Relaxed structures: amorphous SiO2/HfO2 with an oxide layer of 50% C and 50% Cs

Each slab has the added oxide between SiO2 below and HfO2 above. Learned potentials melted, quenched and relaxed it. DFT then relaxed only its middle, for up to 12 steps.

A slab (C4Cs4Hf24O106Si24), relaxed in r2SCAN:
162
Lattice="10.5 0 0 0 10.5 0 0 0 30" pbc="T T F"
O 10.174 3.996 5.028
O 0.719 6.55 5.096
O 10.313 9.225 5.188
O 7.575 3.194 5.33
O 9.475 1.37 5.419
O 2.319 4.42 5.406
O 6.128 1.006 5.506
Si 9.132 2.937 5.736
O 4.923 3.544 5.68
Si 0.816 5 5.66
Si 0.765 8.012 5.799
O 4.152 6.164 5.948
O 2.261 8.677 5.859
Si 6.217 2.586 6.007
Si 10.264 0.127 6.073
O 5.412 8.695 6.082
Si 3.755 4.588 6.179
O 3.888 0.28 6.259
O 1.303 0.606 6.289
Si 5.433 10.312 6.4
Si 2.505 10.096 6.661
Si 4.936 7.294 6.825
O 9.269 3.171 7.34
O 0.504 5.069 7.258
O 6.242 6.45 7.272
O 0.287 7.834 7.344
O 9.679 10.195 7.535
O 6.409 2.52 7.632
O 3.454 4.271 7.743
O 8.171 8.088 7.693
O 6.099 10.469 7.883
Si 9.75 4.507 8.125
O 4.032 7.667 8.129
Si 9.619 8.668 8.093
O 8.523 5.543 8.252
Si 7.463 6.754 8.265
O 2.544 9.824 8.254
Si 6.594 1.3 8.693
Si 3.317 8.719 9.139
O 8.119 1.165 9.276
Si 3.197 4.127 9.315
O 2.109 2.907 9.648
O 10.233 4.146 9.606
O 6.853 7.052 9.723
O 9.816 8.416 9.662
O 5.684 1.541 10.001
O 4.673 4.11 10.028
O 2.487 5.39 10.066
O 2.202 8.076 10.114
O 4.441 9.403 10.084
Si 0.701 3.18 10.481
Si 8.775 1.145 10.773
O 10.226 1.908 10.84
Si 9.496 8.649 11.223
Si 6.839 7.062 11.334
O 8.913 10.14 11.343
Si 6.005 1.605 11.597
Si 5.091 4.425 11.579
Si 2.266 5.22 11.687
O 6.28 5.561 11.748
Si 1.94 8.127 11.714
Si 4.689 9.332 11.687
O 7.633 1.737 11.771
O 1.143 4.032 11.815
O 8.376 7.552 11.756
O 5.8 8.154 11.94
O 0.425 8.675 12.011
O 5.336 0.242 12.213
O 5.49 2.999 12.232
O 3.728 4.905 12.331
O 1.808 6.622 12.312
O 3.248 8.888 12.338
O 2.351 1.394 13.16
C 2.604 1.077 14.325
Cs 10.11 2.495 14.375
O 2.514 10.36 14.814
O 2.937 1.969 15.271
O 1.085 4.812 15.318
Cs 0.382 8.066 15.427
Cs 4.244 4.842 15.547
Cs 7.019 9.635 15.715
O 7.549 2.115 15.834
O 8.081 6.884 16.28
C 0.73 4.728 16.513
C 7.232 2.793 16.838
Hf 2.943 0.568 16.85
O 5.992 3.055 17.126
O 0.485 3.568 17.075
O 0.6 5.803 17.228
O 4.609 10.174 17.154
C 7.538 6.48 17.328
O 6.26 6.372 17.474
O 1.246 10.265 17.459
O 8.156 3.313 17.612
O 4.041 4.801 18.422
O 8.287 6.116 18.362
O 3.361 1.676 18.502
O 7.003 8.928 18.541
O 8.994 1.015 18.728
Hf 9.867 2.91 18.737
O 9.639 8.466 18.794
Hf 4.894 3.102 18.996
Hf 10.387 6.583 19.009
O 4.327 8.149 18.976
Hf 5.414 9.925 19.06
Hf 0.064 10.228 19.121
O 6.143 1.403 19.276
Hf 5.111 6.231 19.317
O 1.609 7.261 19.449
O 0.829 1.823 19.602
O 9.978 4.686 19.569
O 6.221 4.376 19.817
Hf 7.944 8.38 20.27
Hf 7.77 1.079 20.427
Hf 2.62 1.298 20.428
Hf 8.007 5.024 20.392
Hf 2.912 8.287 20.43
O 1.56 9.943 20.386
O 6.751 6.741 20.471
O 8.64 2.961 20.622
O 3.999 10.188 20.695
O 3.962 2.804 20.797
O 9.289 6.723 20.827
O 6.66 9.893 20.808
O 9.236 10.091 20.846
O 3.962 6.601 20.931
O 2.768 1.329 22.51
O 8.019 1.331 22.515
O 2.759 4.815 22.513
O 8.009 4.816 22.515
O 2.766 8.319 22.512
O 8.018 8.319 22.513
O 0.042 1.321 22.705
O 5.293 1.325 22.708
O 0.036 4.818 22.709
O 5.285 4.824 22.714
O 0.043 8.316 22.701
O 5.288 8.32 22.709
Hf 4.172 3.072 23
Hf 9.419 3.068 23.001
Hf 4.172 6.571 23
Hf 9.424 6.567 22.997
Hf 4.178 10.074 22.997
Hf 9.429 10.068 22.995
Hf 1.51 1.32 24.093
Hf 6.761 1.324 24.097
Hf 1.505 4.816 24.097
Hf 6.756 4.821 24.101
Hf 1.509 8.316 24.093
Hf 6.759 8.321 24.095
O 0.355 3.067 24.527
O 2.796 3.07 24.471
O 5.605 3.072 24.529
O 8.046 3.072 24.476
O 0.357 6.569 24.525
O 2.797 6.569 24.468
O 5.607 6.575 24.53
O 8.049 6.569 24.466
O 0.361 10.066 24.52
O 2.8 10.072 24.461
O 5.612 10.072 24.523
O 8.052 10.073 24.462

A slab (C4Cs4Hf24O106Si24), relaxed in r2SCAN:
162
Lattice="10.5 0 0 0 10.5 0 0 0 31" pbc="T T F"
O 3.506 0.895 5.467
O 6.03 0.002 5.595
O 0.724 1.404 5.618
O 8.492 1.073 5.695
O 3.828 8.836 5.906
Si 4.524 10.298 6.13
Si 2.151 1.126 6.35
Si 7.138 0.727 6.54
Si 9.848 1.529 6.475
O 7.426 4.479 6.524
O 1.508 7.546 6.468
O 4.62 3.964 6.58
O 1.972 4.996 6.676
O 9.909 5.659 6.758
O 9.697 3.078 6.881
Si 2.565 8.672 6.951
O 6.497 2.115 7.111
Si 0.924 6.165 7.142
O 1.912 10.171 7.072
O 2.488 2.455 7.246
Si 6.124 3.7 7.183
Si 3.104 3.962 7.247
Si 8.919 4.444 7.229
O 7.571 10.186 7.724
O 4.598 0.019 7.768
O 9.974 0.565 7.788
O 3.237 8.404 8.425
Si 8.942 10.105 8.606
O 6.092 4.233 8.726
O 3.309 4.565 8.712
O 0.801 6.593 8.711
O 8.658 4.427 8.848
O 9.435 8.549 8.841
Si 4.135 9.627 9.053
O 0.775 2.902 9.475
Si 10.457 7.565 9.686
Si 7.322 4.442 9.76
O 5.446 9.085 9.848
O 8.778 0.39 10.012
O 3.276 10.457 10.178
Si 3.545 4.654 10.275
O 7.155 5.849 10.533
O 0.866 8.627 10.515
C 0.416 2.745 10.564
O 4.619 5.769 10.688
O 4.094 3.214 10.789
O 9.824 6.601 10.833
O 7.311 3.262 10.865
O 2.22 5.021 11.115
Si 5.862 9.056 11.423
Si 8.531 0.082 11.571
Si 5.916 6.113 11.56
O 7.407 9.439 11.632
O 0.059 2.565 11.656
Si 3.322 10.491 11.812
O 5.783 7.611 12.058
Si 0.667 9.065 12.064
O 4.794 9.96 12.245
O 9.943 10.137 12.238
O 7.94 1.302 12.423
Si 7.155 2.719 12.39
Si 4.056 2.812 12.353
Si 10.05 6.397 12.44
O 3.191 1.452 12.473
O 2.08 9.702 12.499
O 5.588 2.522 12.805
Si 2.22 5.196 12.777
O 0.571 5.221 12.915
O 6.135 5.274 12.921
O 2.985 6.694 12.955
O 0.23 7.797 12.97
O 8.638 6.14 13.133
O 3.204 3.918 13.198
O 7.96 3.611 13.464
Si 7.517 5.162 13.847
C 2.912 6.774 14.323
O 2.301 5.708 14.773
O 3.397 7.703 14.969
Cs 9.554 1.265 15.108
O 7.387 5.453 15.363
O 6.764 1.452 15.821
Cs 4.219 10.335 16.118
Cs 10.077 5.927 16.267
Cs 4.862 5.251 16.521
O 9.598 9.121 16.769
C 6.775 2.14 16.853
O 5.613 2.477 17.401
O 7.918 2.532 17.381
O 1.061 8.913 17.832
C 10.297 9.169 17.774
O 9.723 9.435 18.974
O 3.397 6.637 19.148
O 3.211 1.399 19.155
O 10.351 1.484 19.17
O 3.263 3.882 19.204
O 10.359 3.999 19.191
O 6.756 6.65 19.204
O 6.756 3.903 19.331
O 10.268 6.902 19.257
O 3.44 9.117 19.279
O 6.719 9.121 19.323
O 6.804 1.396 19.365
Hf 5.064 2.562 19.473
Hf 8.49 2.609 19.454
Hf 1.742 7.8 19.518
Hf 1.543 2.616 19.638
Hf 5.073 7.84 19.727
Hf 8.407 7.817 19.661
Hf 3.282 0.04 20.724
Hf 10.259 0.101 20.739
Hf 3.323 5.199 20.733
Hf 10.288 5.298 20.722
Hf 6.783 0.023 20.791
Hf 6.78 5.217 20.777
O 1.59 6.34 20.938
O 4.986 1.118 20.973
O 8.582 1.158 21.003
O 8.514 6.38 21.046
O 1.445 9.105 21.044
O 1.522 1.153 21.064
O 5.033 6.377 21.092
O 1.544 3.849 21.227
O 5.002 3.835 21.19
O 8.573 3.865 21.165
O 8.573 9.106 21.213
O 5.036 9.111 21.283
O 3.273 5.001 22.882
O 6.778 5 22.878
O 10.288 5 22.882
O 3.282 10.249 22.89
O 6.785 10.25 22.892
O 10.287 10.252 22.886
O 3.285 2.473 23.083
O 6.789 2.475 23.08
O 10.287 2.474 23.085
O 3.28 7.725 23.083
O 6.782 7.724 23.075
O 10.281 7.725 23.077
Hf 1.535 3.591 23.37
Hf 5.035 3.59 23.364
Hf 8.538 3.589 23.367
Hf 1.531 8.842 23.371
Hf 5.032 8.842 23.374
Hf 8.533 8.842 23.37
Hf 3.286 1.004 24.474
Hf 6.787 1.007 24.474
Hf 10.287 1.003 24.474
Hf 3.278 6.252 24.468
Hf 6.78 6.254 24.463
Hf 10.281 6.256 24.467
O 1.532 4.962 24.844
O 5.028 4.961 24.833
O 8.531 4.964 24.834
O 1.534 10.211 24.846
O 5.035 10.212 24.847
O 8.54 10.211 24.844
O 1.538 2.154 24.901
O 5.039 2.154 24.893
O 8.536 2.154 24.9
O 1.527 7.404 24.897
O 5.033 7.402 24.895
O 8.528 7.404 24.894

A slab (C4Cs4Hf24O106Si24), relaxed in r2SCAN:
162
Lattice="10.5 0 0 0 10.5 0 0 0 30" pbc="T T F"
O 4.682 3.587 5.076
O 3.889 1.062 5.16
O 7.399 4.626 5.188
O 5.248 6.187 5.153
O 4.439 8.883 5.25
O 2.062 2.992 5.513
O 0.279 1.008 5.592
Si 5.783 4.693 5.571
Si 3.622 2.554 5.799
O 9.86 3.636 5.764
O 8.658 9.953 5.849
O 9.553 6.292 5.922
Si 5.192 7.603 5.948
Si 4.602 10.347 5.957
O 6.201 0.14 6.125
Si 0.587 2.57 6.085
Si 8.778 4.847 6.088
O 6.732 8.081 6.225
O 0.325 8.695 6.359
Si 10.162 10.208 6.39
Si 7.301 9.563 6.627
Si 10.303 7.266 7.013
O 5.727 4.439 7.164
O 4.367 7.405 7.318
O 3.867 2.398 7.418
O 4.069 10.345 7.502
O 8.222 4.952 7.635
O 1.017 6.368 7.629
O 0.714 2.523 7.7
O 10.142 0.188 7.944
O 7.586 9.566 8.23
Si 6.739 4.906 8.321
O 9.318 7.638 8.258
Si 4.22 1.172 8.444
Si 10.347 1.604 8.711
O 3.243 5.71 8.813
Si 4.479 6.776 8.792
O 5.997 6.201 8.927
O 8.924 2.309 9.037
O 5.68 1.44 9.14
Si 1.675 5.97 9.091
Si 8.504 8.647 9.205
O 6.905 3.946 9.594
O 3.214 0.886 9.673
O 0.902 4.652 9.755
O 4.251 7.822 9.982
O 0.619 1.423 10.089
O 1.278 7.24 10.052
Si 8.162 3.144 10.179
O 9.452 9.527 10.211
O 7.556 7.883 10.304
Si 6.143 1.212 10.686
O 6.522 10.181 10.877
O 9.111 4.157 11.006
Si 3.55 0.564 11.23
O 7.41 2.102 11.197
Si 0.232 4.447 11.223
O 2.657 5.628 11.402
Si 6.938 8.775 11.525
O 4.831 1.567 11.613
Si 4.133 7.942 11.617
Si 0.758 1.48 11.68
Si 1.316 7.092 11.678
O 3.971 9.618 11.659
Si 9.668 9.422 11.821
O 2.274 1.09 12.046
O 4.041 6.004 11.964
O 0.582 3.06 12.075
O 0.397 5.772 12.113
O 5.714 7.998 12.247
O 0.181 8.243 12.227
O 10.183 0.418 12.303
O 2.587 7.862 12.438
O 8.204 9.105 12.535
Cs 6.66 5.605 13.133
Cs 3.178 3.587 13.53
O 1.275 1.089 14.463
Cs 8.886 2.046 14.668
Cs 1.916 8.592 15.046
O 9.419 6.129 15.14
O 4.722 7.433 15.435
C 1.347 0.943 15.685
O 5.487 3.789 15.752
O 2.513 0.852 16.248
C 9.889 5.952 16.152
O 0.203 0.762 16.337
O 3.548 4.723 16.417
O 6.397 6.373 16.408
C 5.236 6.964 16.413
C 4.722 4.238 16.592
O 4.657 6.98 17.659
O 5.111 4.385 17.918
O 8.367 1.69 18.021
O 1.375 6.899 18.021
O 4.97 1.686 18.055
O 8.487 4.453 18.137
O 8.565 6.935 18.102
O 5.005 9.684 18.084
O 8.404 9.712 18.12
O 1.34 4.42 18.187
O 1.45 9.672 18.168
Hf 3.151 0.547 18.347
O 1.439 1.676 18.303
Hf 2.987 5.673 18.334
Hf 10.197 0.514 18.379
Hf 6.906 5.743 18.358
Hf 6.681 0.482 18.489
Hf 10.213 5.722 18.601
Hf 4.952 3.016 19.633
Hf 8.42 3.029 19.616
Hf 1.456 8.33 19.61
Hf 4.884 8.387 19.595
Hf 8.466 8.377 19.606
Hf 1.428 3.05 19.687
O 3.235 7.17 19.728
O 6.612 7.221 19.669
O 3.244 1.939 19.904
O 6.68 1.903 19.946
O 10.118 1.936 19.888
O 3.245 4.474 19.977
O 6.646 4.47 20.013
O 10.221 7.193 19.956
O 3.228 9.718 20.042
O 10.178 9.706 20.049
O 10.152 4.437 20.126
O 6.699 9.72 20.092
O 1.436 3.316 21.744
O 4.935 3.316 21.743
O 8.43 3.318 21.746
O 1.446 8.566 21.74
O 4.947 8.566 21.744
O 8.441 8.568 21.741
O 1.438 0.596 21.934
O 4.94 0.594 21.941
O 8.439 0.598 21.937
O 1.44 5.845 21.938
O 4.942 5.845 21.94
O 8.441 5.846 21.939
Hf 3.19 4.732 22.224
Hf 6.689 4.731 22.228
Hf 10.189 4.732 22.226
Hf 3.189 9.982 22.224
Hf 6.69 9.981 22.227
Hf 10.188 9.983 22.219
Hf 1.436 2.067 23.327
Hf 4.936 2.069 23.329
Hf 8.436 2.068 23.331
Hf 1.443 7.32 23.326
Hf 4.944 7.319 23.33
Hf 8.443 7.319 23.327
O 3.184 0.924 23.749
O 3.185 3.366 23.701
O 6.679 3.363 23.704
O 10.181 3.363 23.7
O 3.191 6.175 23.749
O 3.194 8.617 23.701
O 6.695 8.615 23.703
O 10.192 8.615 23.693
O 6.688 0.921 23.755
O 10.188 0.92 23.751
O 6.693 6.171 23.755
O 10.193 6.173 23.754

A slab (C4Cs4Hf24O106Si24), relaxed in r2SCAN:
162
Lattice="10.5 0 0 0 10.5 0 0 0 30" pbc="T T F"
O 6.951 3.549 5.011
O 6.337 0.711 5.081
O 8.089 6.135 5.337
O 4.456 2.57 5.382
O 9.718 8.455 5.394
Si 6.037 2.273 5.523
O 1.895 8.942 5.545
O 7.079 8.586 5.563
O 0.237 0.528 5.688
Si 8.378 7.651 5.929
O 2.039 2.406 6.018
Si 7.242 4.876 5.984
Si 0.393 9.435 5.987
Si 6.135 9.835 6.003
O 3.613 6.975 6.073
O 4.548 9.423 6.053
O 5.799 5.492 6.377
Si 3.227 8.515 6.4
O 9.952 2.892 6.509
Si 0.662 1.818 6.594
Si 3.451 2.865 6.638
O 3.433 4.455 6.92
Si 4.321 5.8 6.943
O 6.229 2.314 7.12
O 8.01 4.345 7.328
O 8.595 7.397 7.516
O 6.647 10.227 7.5
O 0.296 9.447 7.6
Si 8.977 3.139 7.792
O 2.76 8.645 7.974
Si 6.831 1.205 8.121
O 3.767 2.085 8.055
O 0.946 1.65 8.205
O 8.358 1.677 8.223
O 4.397 6.359 8.44
Si 1.286 8.733 8.662
O 0.512 7.299 8.838
Si 9.375 7.351 8.906
O 9.855 3.45 9.128
O 5.936 1.288 9.443
Si 4.354 1.702 9.515
Si 0.76 2.651 9.552
O 8.94 6.045 9.723
O 8.876 8.674 9.704
O 1.245 9.504 10.048
Si 4.391 6.291 10.072
O 3.648 0.48 10.314
O 4.268 3.024 10.405
O 2.844 5.722 10.432
O 4.657 7.844 10.559
O 0.455 1.504 10.722
O 5.652 5.545 10.729
Si 1.739 4.602 10.983
Si 0.737 10.485 11.23
Si 9.231 5.849 11.311
Si 8.702 8.766 11.308
O 0.255 5.219 11.509
O 7.101 9.012 11.562
Cs 7.949 2.179 11.811
O 7.902 5.117 11.848
Si 5.585 8.328 11.819
O 9.767 9.935 11.795
Si 3.585 0.231 11.943
O 9.246 7.37 11.946
Si 4.057 3.168 12.036
O 2.526 3.753 12.156
O 1.999 10.442 12.272
Si 6.27 5.396 12.357
O 4.638 9.557 12.396
O 5.259 4.067 12.539
O 4.073 1.633 12.616
O 5.897 7.006 12.712
O 2.823 6.315 13.123
O 6.889 5.243 14.062
C 3.237 6.447 14.203
O 9.011 2.422 14.404
Cs 0.048 7.167 14.832
O 5.857 4.39 14.877
C 9.233 3.43 15.111
O 10.115 4.34 15.08
O 3.652 6.589 15.271
O 1.042 1.7 15.373
O 6.141 8.333 15.536
C 0.354 0.8 15.611
Cs 6.931 0.915 15.611
O 4.135 9.499 15.714
O 10.15 10.365 15.691
C 5.136 8.87 15.787
O 8.395 3.507 16.259
Hf 7.031 5.17 16.375
O 8.399 6.564 16.404
Cs 3.655 3.155 16.564
O 5.521 5.561 17.572
O 2.375 0.972 17.926
O 5.149 1.018 17.873
O 2.647 5.313 17.951
O 5.054 8.471 17.988
O 7.732 1.341 18.114
O 10.2 1.368 18.089
O 2.53 8.396 18.103
O 10.233 8.552 18.072
O 7.739 8.64 18.162
Hf 8.907 3.022 18.321
O 7.943 4.917 18.289
Hf 8.918 6.956 18.366
Hf 3.875 6.796 18.464
Hf 3.804 10.145 18.487
Hf 9.127 10.211 18.662
O 0.17 3.606 18.973
O 0.148 6.468 19.347
Hf 1.304 1.455 19.501
O 5.404 3.275 19.473
Hf 6.271 1.445 19.563
Hf 1.53 4.907 19.587
Hf 1.17 8.392 19.579
Hf 6.393 4.936 19.663
Hf 6.38 8.501 19.66
O 5.269 6.666 19.929
O 0.08 10.182 19.983
O 5.21 10.168 20.002
O 2.444 3.111 20.081
O 7.899 3.107 20.076
O 2.604 6.762 20.116
O 7.816 6.796 20.063
O 2.544 10.183 20.11
O 7.761 10.208 20.151
O 1.395 1.44 21.747
O 1.395 4.941 21.748
O 1.396 8.44 21.749
O 6.644 1.44 21.754
O 6.645 4.94 21.754
O 6.646 8.439 21.753
O 3.923 1.435 21.949
O 9.171 1.435 21.949
O 3.923 4.936 21.947
O 9.172 4.936 21.948
O 3.924 8.435 21.945
O 9.173 8.434 21.949
Hf 2.81 3.185 22.232
Hf 8.059 3.186 22.238
Hf 2.81 6.685 22.231
Hf 8.059 6.685 22.238
Hf 2.811 10.185 22.233
Hf 8.06 10.184 22.238
Hf 0.148 1.435 23.333
Hf 5.396 1.434 23.338
Hf 0.147 4.935 23.334
Hf 5.395 4.935 23.338
Hf 0.148 8.433 23.335
Hf 5.395 8.434 23.337
O 1.442 3.186 23.704
O 6.691 3.187 23.712
O 1.443 6.688 23.706
O 6.691 6.688 23.712
O 1.442 10.189 23.705
O 6.691 10.187 23.71
O 4.25 3.186 23.76
O 9.502 3.186 23.76
O 4.25 6.685 23.759
O 9.502 6.684 23.762
O 4.251 10.185 23.76
O 9.503 10.185 23.761

A slab (C4Cs4Hf24O106Si24), relaxed in r2SCAN:
162
Lattice="10.5 0 0 0 10.5 0 0 0 31" pbc="T T F"
O 7.549 8.555 5.493
O 10.416 8.448 5.63
O 9.002 6.321 5.675
O 5.518 10.246 5.838
O 6.22 2.295 6.025
Si 8.935 7.883 6.034
O 3.552 1.296 6.135
O 8.865 1.651 6.218
O 2.268 9.375 6.247
O 2.024 6.709 6.287
O 0.997 1.225 6.363
O 0.493 4.634 6.433
Si 5.123 1.172 6.515
O 8.237 4.099 6.484
Si 1.264 8.144 6.534
Si 6.49 9.203 6.572
Si 7.66 2.62 6.737
Si 9.44 5.14 6.703
Si 2.34 0.419 6.769
Si 10.136 1.412 7.188
Si 1.809 5.321 7.154
O 5.609 8.139 7.428
O 3.163 4.462 7.456
O 8.773 8.165 7.643
O 7.305 10.165 7.62
O 9.89 0.076 8.066
O 0.75 8.021 8.083
O 5.156 1.197 8.153
O 10.246 2.674 8.217
O 9.471 5.821 8.18
O 7.465 2.416 8.341
Si 8.641 9.618 8.345
O 2.434 0.303 8.379
O 1.423 5.681 8.707
Si 4.047 4.688 8.848
O 5.323 3.706 8.853
O 4.529 6.225 8.859
Si 0.167 6.698 8.879
Si 5.025 7.752 8.904
Si 6.013 2.256 9.05
O 3.753 8.69 9.32
Si 10.409 2.741 9.821
Si 2.868 10.019 9.773
O 8.415 9.39 9.914
O 6.215 7.822 9.979
O 1.487 2.602 10.229
O 3.255 4.562 10.235
O 10.255 7.049 10.35
O 9.94 4.17 10.469
O 3.863 0.525 10.596
O 9.583 1.6 10.612
O 6.333 1.819 10.565
Si 7.306 8.643 10.826
O 1.7 9.621 10.839
Si 2.405 3.569 11.154
O 6.5 9.779 11.616
Si 9.656 7.329 11.821
O 8.045 7.596 11.795
Si 6.513 0.879 11.885
O 3.5 2.789 12.012
Si 10.309 4.414 12.046
Si 3.725 1.174 12.094
Si 9.473 1.519 12.241
O 1.445 4.417 12.163
O 10.395 8.569 12.415
Si 1.266 9.748 12.537
O 7.91 1.235 12.627
O 9.808 5.855 12.577
Cs 3.732 6.91 12.629
O 0.033 0.487 12.846
O 5.202 1.087 12.815
O 9.765 3.073 12.809
O 2.484 0.571 12.852
O 1.992 8.807 13.618
O 6.588 5.72 14.845
C 6.531 4.586 15.12
Cs 1.215 1.991 15.184
O 3.042 5.271 15.211
Cs 0.326 7.153 15.188
O 6.463 3.457 15.367
O 9.55 4.57 16.259
C 3.093 4.949 16.397
O 4.224 4.766 17.042
O 1.968 4.755 17.093
C 9.07 4.652 17.396
Cs 6.725 8.259 17.496
O 9.839 9.038 17.494
O 7.85 4.922 17.748
O 9.816 4.46 18.569
C 9.807 9.508 18.64
Hf 4.681 4.45 19.034
Hf 1.401 4.585 19.041
O 3.027 3.196 19.193
O 8.645 9.782 19.206
O 0.395 9.748 19.327
O 6.246 3.261 19.423
O 3.115 5.782 19.448
O 6.013 5.881 19.577
Hf 7.992 4.582 19.884
O 0.861 3.006 20.244
O 0.835 6.223 20.19
O 6.085 9.731 20.191
O 8.228 6.499 20.568
O 8.24 2.716 20.677
O 2.861 9.763 20.747
Hf 8.016 9.868 21.135
Hf 2.855 2.752 21.176
O 4.472 4.068 21.163
Hf 2.736 6.427 21.288
Hf 0.876 9.851 21.311
O 4.432 1.44 21.387
Hf 6.136 2.688 21.381
Hf 6.228 6.536 21.439
O 9.652 0.631 21.465
O 4.422 7.531 21.472
O 9.622 8.583 21.507
Hf 4.658 9.832 21.47
Hf 10.022 2.617 21.634
O 9.565 4.619 21.591
Hf 9.999 6.599 21.61
O 6.88 4.615 21.945
O 1.621 1.258 22.03
O 2.106 4.606 22.015
O 1.558 7.903 22.027
O 6.97 0.938 22.073
O 7.027 8.242 22.089
O 0.403 2.849 23.624
O 5.651 2.846 23.634
O 0.403 6.341 23.623
O 5.652 6.343 23.633
O 0.406 9.841 23.623
O 5.656 9.842 23.632
O 2.93 2.837 23.825
O 8.178 2.842 23.829
O 2.931 6.337 23.828
O 8.18 6.34 23.829
O 2.933 9.838 23.822
O 8.18 9.84 23.824
Hf 1.821 1.087 24.108
Hf 7.068 1.09 24.117
Hf 1.817 4.588 24.11
Hf 7.066 4.591 24.119
Hf 1.82 8.086 24.108
Hf 7.069 8.091 24.117
Hf 4.401 2.836 25.218
Hf 9.655 2.841 25.211
Hf 4.402 6.337 25.218
Hf 9.656 6.339 25.212
Hf 4.403 9.837 25.215
Hf 9.657 9.839 25.209
O 0.45 1.093 25.577
O 3.256 1.085 25.639
O 5.699 1.09 25.589
O 8.511 1.09 25.639
O 0.449 4.593 25.585
O 3.255 4.585 25.64
O 5.696 4.591 25.592
O 8.509 4.59 25.642
O 0.451 8.089 25.58
O 3.256 8.089 25.639
O 5.698 8.089 25.588
O 8.51 8.092 25.64

A slab (C4Cs4Hf24O106Si24), relaxed in r2SCAN:
162
Lattice="10.5 0 0 0 10.5 0 0 0 30" pbc="T T F"
O 5.884 4.93 5.03
O 6.747 2.186 5.116
O 7.482 9.965 5.182
O 4.007 6.961 5.315
O 6.456 7.503 5.328
O 4.28 2.982 5.479
O 2.08 8.963 5.522
O 2.395 1.121 5.598
Si 5.82 3.424 5.686
O 1.711 3.65 5.682
O 1.597 6.34 5.652
Si 5.43 6.338 5.758
Si 7.099 0.85 5.983
Si 2.645 7.499 6.004
O 8.898 7.745 6.041
Si 7.484 8.54 5.994
Si 2.865 2.581 6.119
O 9.919 5.189 6.101
Si 1.023 4.974 6.293
Si 1.762 10.338 6.353
O 0.201 0.15 6.682
O 5.765 0.5 6.882
Si 9.241 6.435 6.931
O 8.332 1.097 7.003
O 6.34 3.605 7.227
O 5.428 6.012 7.373
O 7.07 8.876 7.542
O 7.943 5.783 7.622
O 2.886 7.628 7.609
O 3.097 2.569 7.718
Si 9.657 0.679 7.813
O 2.472 10.2 7.797
O 1.308 4.886 7.895
Si 6.574 5.019 8.009
O 10.321 6.966 8.052
Si 6.027 9.979 8.133
Si 3.154 8.936 8.53
O 10.076 2.051 8.607
O 4.735 9.194 8.661
Si 0.569 5.841 8.973
O 9.507 10.047 8.996
O 6.668 0.326 9.329
Si 3.093 2.57 9.309
O 6.574 4.75 9.589
O 9.81 5.178 9.749
O 3.576 1.136 9.924
O 1.641 2.957 9.901
O 4.011 3.709 9.997
O 2.474 8.74 9.95
Si 0.207 2.296 10.089
O 1.655 6.201 10.093
Si 9.759 10.188 10.614
O 0.328 0.875 10.807
Si 6.861 0.811 10.855
O 7.049 2.424 10.865
Si 6.796 4.025 11.034
O 9.89 3.115 11.2
O 8.271 0.013 11.289
Si 9.632 4.697 11.287
O 0.193 9.028 11.294
Si 1.871 8.94 11.43
Si 3.87 0.838 11.515
O 5.465 0.382 11.628
Si 3.977 3.846 11.639
O 8.068 4.82 11.7
Si 1.731 6.036 11.717
O 5.501 4.313 11.964
O 2.793 10.192 12.011
O 2.857 4.925 12.094
O 3.7 2.321 12.223
O 0.236 5.493 12.182
Cs 6.846 7.675 12.242
O 2.032 7.539 12.251
O 7.275 1.562 13.735
O 4.636 7.335 13.67
C 8.367 1.76 14.103
O 9.505 1.722 14.335
C 4.853 6.859 14.796
O 7.953 3.996 14.912
O 3.634 10.214 15.006
O 4.791 5.609 15.092
Cs 4.696 2.497 15.826
O 5.192 7.618 15.834
C 3.06 9.626 15.822
C 7.586 3.929 16.109
Cs 0.391 3.912 16.217
O 2.459 8.984 16.587
O 7.639 2.784 16.744
O 7.163 5.007 16.737
O 2.278 1.911 16.954
Hf 5.239 6.036 17.24
Cs 8.177 9.001 17.522
O 3.753 4.816 17.561
O 6.292 0.548 18.526
O 9.302 6.58 18.548
O 3.991 7.262 18.539
O 6.478 6.775 18.642
O 3.688 0.05 18.757
Hf 2.306 1.653 18.798
Hf 7.497 2.083 18.833
O 1.41 7.171 18.782
O 1.142 10.415 18.802
O 1.505 3.779 18.882
O 6.321 3.853 18.851
O 9.027 3.593 19.053
Hf 2.588 5.542 19.056
Hf 2.573 8.884 19.176
O 9.025 0.972 19.324
Hf 7.939 5.351 19.251
O 3.947 2.213 20.015
Hf 5.222 0.148 20.173
Hf 10.347 7.139 20.231
O 9.307 8.807 20.246
Hf 0.083 3.801 20.348
Hf 5.328 7.301 20.316
Hf 5.151 3.713 20.43
O 4.034 5.417 20.407
Hf 10.346 10.468 20.354
O 3.983 8.866 20.578
O 0.969 1.922 20.695
O 6.544 1.974 20.745
O 6.441 8.981 20.702
O 1.311 5.45 20.78
O 9.266 5.438 20.8
O 1.329 8.859 20.81
O 6.564 5.509 20.854
O 0.112 0.2 22.444
O 5.363 0.198 22.446
O 5.359 3.687 22.448
O 0.11 7.186 22.443
O 5.361 7.188 22.441
O 0.108 3.688 22.454
O 2.637 0.191 22.634
O 7.887 0.194 22.642
O 2.633 3.687 22.648
O 2.633 7.184 22.632
O 7.884 7.192 22.639
O 7.884 3.691 22.651
Hf 1.517 1.938 22.934
Hf 6.769 1.942 22.936
Hf 1.516 5.435 22.933
Hf 6.769 5.44 22.93
Hf 1.521 8.938 22.921
Hf 6.771 8.942 22.929
Hf 4.103 0.187 24.025
Hf 9.356 0.192 24.028
Hf 4.104 3.685 24.03
Hf 9.352 3.69 24.037
Hf 4.101 7.185 24.02
Hf 9.353 7.191 24.026
O 0.144 1.937 24.407
O 5.393 1.939 24.405
O 0.143 5.442 24.404
O 5.392 5.439 24.397
O 0.144 8.942 24.388
O 2.954 8.935 24.446
O 5.392 8.939 24.392
O 2.953 1.933 24.46
O 8.205 1.94 24.464
O 2.954 5.44 24.456
O 8.203 5.446 24.459
O 8.205 8.941 24.457
